Relaxed structures: F-43m ZnS(111)A on P-3m1 Ge2Sb2Te5(0001)

4 cells of ZnS(111)A on 3 of Ge2Sb2Te5(0001), with [1-10] along [1-100]; the film is strained by −3.2% and −3.2% in the plane and +2.2% along its normal. The learned potential PET-MAD placed the film on the substrate, for up to three pairs of terminations. DFT then relaxed up to 6 Å on each side of the interface, with the rest of the substrate held and the rest of the film rigid, and the same atoms of each slab alone.

The interface (12 Ge, 32 S, 12 Sb, 30 Te and 32 Zn atoms), relaxed in r2SCAN+rVV10:
118
Lattice="0 7.3495 0 -6.3649 -3.6748 0 0 0 71.68" pbc="T T F"
Te -4.24 -2.448 6.752
Te -6.362 1.227 6.752
Te -2.118 1.227 6.752
Sb -6.359 -3.671 8.458
Sb -4.238 0.004 8.458
Sb -2.116 3.679 8.458
Te -6.363 -1.223 10.474
Te -2.12 -1.223 10.474
Te -4.241 2.452 10.474
Ge -4.243 -2.45 12.134
Ge -2.122 1.225 12.134
Ge 0 4.9 12.134
Te -4.243 0 13.852
Te 0 0 13.852
Te -2.122 3.675 13.852
Ge -2.122 -1.225 15.571
Ge -4.243 2.45 15.571
Ge 0 2.45 15.571
Te -4.243 -2.45 17.23
Te -2.122 1.225 17.23
Te 0 4.9 17.23
Sb -4.243 0 19.26
Sb 0 0 19.26
Sb -2.122 3.675 19.26
Te -2.122 -1.225 20.962
Te -4.243 2.45 20.962
Te 0 2.45 20.962
Te -4.243 -2.45 24.073
Te -2.122 1.225 24.073
Te 0 4.9 24.073
Sb -4.243 0 25.775
Sb 0 0 25.775
Sb -2.122 3.675 25.775
Te -2.122 -1.225 27.805
Te -4.243 2.45 27.805
Te 0 2.45 27.805
Ge -4.243 -2.45 29.464
Ge -2.122 1.225 29.464
Ge 0 4.9 29.464
Te -4.243 0 31.183
Te 0 0 31.183
Te -2.122 3.675 31.183
Ge -2.122 -1.225 32.901
Ge -4.243 2.45 32.901
Ge 0 2.45 32.901
Te -2.119 1.223 34.55
Te -4.244 4.895 34.573
Te -0.006 4.906 34.566
Sb -4.238 0.011 36.59
Sb -6.349 3.65 36.583
Sb -2.148 3.699 36.576
Te -6.349 -1.215 38.278
Te -2.142 -1.232 38.276
Te -4.243 2.448 38.307
Zn -6.095 -1.054 41.334
Zn -6.027 2.384 41.506
Zn -2.666 4.375 41.513
S -4.71 0.636 41.63
S -1.894 2.325 41.64
S -1.824 -0.958 41.728
S -4.932 4.364 41.716
Zn -4.905 0.646 43.956
Zn -1.762 2.485 43.962
Zn -1.73 6.187 44.036
Zn -4.925 4.345 44.08
S -0.672 4.319 44.849
S -3.855 -1.168 44.887
S -0.686 0.681 44.889
S -3.871 2.486 44.872
Zn -3.863 -1.175 47.19
Zn -0.681 0.662 47.19
Zn -3.863 2.5 47.19
Zn -0.681 4.337 47.19
S -5.985 -1.175 48.042
S -2.802 0.663 48.042
S -5.985 2.5 48.042
S -2.802 4.337 48.042
Zn -5.985 -1.175 50.358
Zn -2.802 0.663 50.358
Zn -5.985 2.5 50.358
Zn -2.802 4.337 50.358
S -4.924 0.663 51.211
S -1.741 2.5 51.211
S -4.924 4.337 51.211
S -1.741 6.175 51.211
Zn -4.924 0.663 53.527
Zn -1.742 2.5 53.527
Zn -4.924 4.337 53.527
Zn -1.742 6.175 53.527
S -3.863 -1.175 54.379
S -0.681 0.662 54.379
S -3.863 2.5 54.379
S -0.681 4.337 54.379
Zn -3.863 -1.175 56.695
Zn -0.681 0.662 56.695
Zn -3.863 2.5 56.695
Zn -0.681 4.337 56.695
S -5.985 -1.175 57.547
S -2.802 0.663 57.547
S -5.985 2.5 57.547
S -2.802 4.337 57.547
Zn -5.989 -1.176 59.899
Zn -2.858 0.75 59.852
Zn -5.884 2.499 59.852
Zn -2.856 4.248 59.851
S -1.744 6.174 60.366
S -4.93 0.658 60.811
S -1.743 2.498 60.812
S -4.928 4.34 60.812
Zn -1.753 6.176 62.54
Zn -4.867 0.777 63.199
Zn -1.883 2.499 63.203
Zn -4.867 4.222 63.202
S -3.784 -1.175 63.868
S -0.734 0.585 63.868
S -0.733 4.413 63.865
S -3.874 2.498 64.228
Zn -1.75 6.173 64.939

The strained slab of F-43m ZnS(111)A alone (32 S and 32 Zn atoms), relaxed in r2SCAN+rVV10:
64
Lattice="0 7.3495 0 -6.3649 -3.6748 0 0 0 38.4" pbc="T T F"
Zn -6.055 -1.048 7.504
Zn -6.053 2.383 7.504
Zn -2.653 4.344 7.503
S -1.852 -0.973 7.62
S -4.697 0.666 7.622
S -1.853 2.308 7.617
S -4.919 4.342 7.691
Zn -4.906 0.665 9.936
Zn -1.749 2.486 9.933
Zn -1.747 6.191 9.935
Zn -4.921 4.34 10.053
S -3.855 -1.163 10.846
S -0.69 0.665 10.845
S -3.856 2.492 10.845
S -0.68 4.338 10.808
Zn -3.863 -1.173 13.148
Zn -0.681 0.664 13.148
Zn -3.863 2.501 13.148
Zn -0.681 4.339 13.148
S -5.985 -1.173 14
S -2.802 0.664 14
S -5.985 2.501 14
S -2.802 4.339 14
Zn -5.985 -1.173 16.316
Zn -2.803 0.664 16.316
Zn -5.985 2.501 16.316
Zn -2.803 4.339 16.316
S -4.924 0.664 17.168
S -1.742 2.501 17.168
S -4.924 4.339 17.168
S -1.742 6.176 17.168
Zn -4.924 0.664 19.484
Zn -1.742 2.501 19.484
Zn -4.924 4.339 19.484
Zn -1.742 6.176 19.484
S -3.863 -1.173 20.336
S -0.681 0.664 20.336
S -3.863 2.501 20.336
S -0.681 4.339 20.336
Zn -3.863 -1.173 22.652
Zn -0.681 0.664 22.652
Zn -3.863 2.501 22.652
Zn -0.681 4.339 22.652
S -5.985 -1.173 23.505
S -2.802 0.664 23.505
S -5.985 2.501 23.505
S -2.802 4.339 23.505
Zn -2.858 0.752 25.809
Zn -5.885 2.501 25.81
Zn -2.856 4.25 25.809
Zn -5.989 -1.175 25.856
S -1.744 6.176 26.324
S -4.93 0.66 26.768
S -1.743 2.5 26.769
S -4.928 4.341 26.769
Zn -1.753 6.177 28.497
Zn -4.867 0.778 29.157
Zn -1.883 2.5 29.16
Zn -4.867 4.223 29.16
S -3.785 -1.174 29.825
S -0.734 0.586 29.826
S -0.733 4.414 29.823
S -3.874 2.5 30.186
Zn -1.75 6.175 30.897

The interface (12 Ge, 32 S, 12 Sb, 30 Te and 32 Zn atoms), relaxed in r2SCAN+rVV10:
118
Lattice="0 7.3495 0 -6.3649 -3.6748 0 0 0 71.68" pbc="T T F"
Te -4.24 -2.448 6.594
Te -6.362 1.227 6.594
Te -2.118 1.227 6.594
Sb -6.359 -3.671 8.3
Sb -4.238 0.004 8.3
Sb -2.116 3.679 8.3
Te -6.363 -1.223 10.316
Te -2.12 -1.223 10.316
Te -4.241 2.452 10.316
Ge -4.243 -2.45 11.976
Ge -2.122 1.225 11.976
Ge 0 4.9 11.976
Te -4.243 0 13.694
Te 0 0 13.694
Te -2.122 3.675 13.694
Ge -2.122 -1.225 15.413
Ge -4.243 2.45 15.413
Ge 0 2.45 15.413
Te -4.243 -2.45 17.072
Te -2.122 1.225 17.072
Te 0 4.9 17.072
Sb -4.243 0 19.102
Sb 0 0 19.102
Sb -2.122 3.675 19.102
Te -2.122 -1.225 20.804
Te -4.243 2.45 20.804
Te 0 2.45 20.804
Te -4.243 -2.45 23.915
Te -2.122 1.225 23.915
Te 0 4.9 23.915
Sb -4.243 0 25.617
Sb 0 0 25.617
Sb -2.122 3.675 25.617
Te -2.122 -1.225 27.647
Te -4.243 2.45 27.647
Te 0 2.45 27.647
Ge -4.243 -2.45 29.306
Ge -2.122 1.225 29.306
Ge 0 4.9 29.306
Te -4.243 0 31.025
Te 0 0 31.025
Te -2.122 3.675 31.025
Ge -2.122 -1.225 32.743
Ge -4.243 2.45 32.743
Ge 0 2.45 32.743
Te -4.245 -2.449 34.435
Te -2.125 1.225 34.355
Te -0.002 4.899 34.438
Sb -4.248 0.001 36.435
Sb -0.004 0 36.431
Sb -2.125 3.675 36.434
Te -6.298 -1.184 38.134
Te -4.32 2.493 38.133
Te -2.124 6.041 38.132
S -2.134 1.217 40.347
Zn -3.034 -0.32 41.91
Zn -0.356 1.204 41.912
Zn -3.016 2.761 41.912
Zn -0.015 4.89 42.351
S -5.278 -0.703 42.599
S -5.268 3.127 42.599
S -2.227 4.895 42.598
S -2.136 1.214 43.401
Zn -5.306 -0.652 45
Zn -5.303 3.077 45
Zn -2.17 4.89 45
Zn -2.138 1.213 45.608
S -4.26 4.888 45.935
S -4.361 1.212 46.014
S -1.028 3.139 46.014
S -1.026 6.638 46.014
Zn -4.26 1.213 48.311
Zn -1.078 3.05 48.311
Zn -4.26 4.888 48.311
Zn -1.078 6.725 48.311
S -3.199 -0.625 49.163
S -0.017 1.213 49.163
S -3.199 3.05 49.163
S -0.017 4.887 49.163
Zn -3.2 -0.625 51.48
Zn -0.017 1.213 51.48
Zn -3.2 3.05 51.48
Zn -0.017 4.888 51.48
S -5.321 -0.625 52.332
S -2.139 1.213 52.332
S -5.321 3.05 52.332
S -2.139 4.888 52.332
Zn -5.321 -0.625 54.648
Zn -2.139 1.213 54.648
Zn -5.321 3.05 54.648
Zn -2.139 4.887 54.648
S -4.26 1.213 55.5
S -1.078 3.05 55.5
S -4.26 4.888 55.5
S -1.078 6.725 55.5
Zn -4.26 1.213 57.816
Zn -1.078 3.05 57.816
Zn -4.26 4.888 57.816
Zn -1.078 6.725 57.816
S -3.199 -0.625 58.669
S -0.017 1.213 58.669
S -3.199 3.05 58.669
S -0.017 4.887 58.669
Zn -3.223 -0.624 60.981
Zn -0.015 1.227 60.981
Zn -3.207 3.051 60.982
Zn -0.016 4.87 60.981
S -5.327 -0.626 61.817
S -2.138 1.199 61.844
S -5.346 3.049 61.842
S -2.138 4.903 61.845
Zn -5.328 -0.624 64.145
Zn -2.344 1.554 64.106
Zn -4.932 3.049 64.103
Zn -2.346 4.547 64.106
S -4.293 -2.423 65.103
S -4.29 1.171 65.102
S -1.039 3.051 65.1

The strained slab of F-43m ZnS(111)A alone (32 S and 32 Zn atoms), relaxed in r2SCAN+rVV10:
64
Lattice="0 7.3495 0 -6.3649 -3.6748 0 0 0 38.4" pbc="T T F"
S -4.264 1.212 6.785
Zn -3.325 -0.413 8.255
Zn -6.141 1.212 8.256
Zn -3.325 2.837 8.255
S -2.143 4.887 8.761
Zn -0.019 1.212 9.204
S -5.303 -0.59 9.48
S -2.182 1.211 9.48
S -5.303 3.013 9.479
Zn -2.141 4.885 11.257
Zn -5.33 -0.637 11.774
Zn -2.128 1.211 11.775
Zn -5.33 3.059 11.774
S -1.126 3.127 12.474
S -4.172 4.885 12.473
S -1.126 6.644 12.473
S -4.263 1.211 12.553
Zn -4.264 1.209 14.81
Zn -1.081 3.047 14.81
Zn -4.264 4.884 14.81
Zn -1.081 6.722 14.81
S -3.203 -0.628 15.662
S -0.02 1.21 15.662
S -3.203 3.047 15.662
S -0.02 4.884 15.662
Zn -3.203 -0.628 17.978
Zn -0.021 1.21 17.978
Zn -3.203 3.047 17.978
Zn -0.021 4.884 17.978
S -5.324 -0.628 18.83
S -2.142 1.21 18.83
S -5.324 3.047 18.83
S -2.142 4.884 18.83
Zn -5.325 -0.628 21.146
Zn -2.142 1.209 21.146
Zn -5.325 3.047 21.146
Zn -2.142 4.884 21.146
S -4.264 1.21 21.998
S -1.081 3.047 21.998
S -4.264 4.884 21.998
S -1.081 6.722 21.998
Zn -4.264 1.209 24.315
Zn -1.081 3.047 24.315
Zn -4.264 4.884 24.315
Zn -1.081 6.722 24.315
S -3.203 -0.628 25.167
S -0.02 1.21 25.167
S -3.203 3.047 25.167
S -0.02 4.884 25.167
Zn -3.227 -0.627 27.48
Zn -0.019 1.224 27.479
Zn -3.21 3.048 27.48
Zn -0.019 4.867 27.479
S -5.331 -0.629 28.316
S -2.141 1.196 28.342
S -5.349 3.046 28.34
S -2.142 4.899 28.343
Zn -5.332 -0.627 30.643
Zn -2.347 1.551 30.604
Zn -4.935 3.046 30.602
Zn -2.35 4.544 30.604
S -4.297 -2.426 31.601
S -4.294 1.168 31.6
S -1.042 3.048 31.598
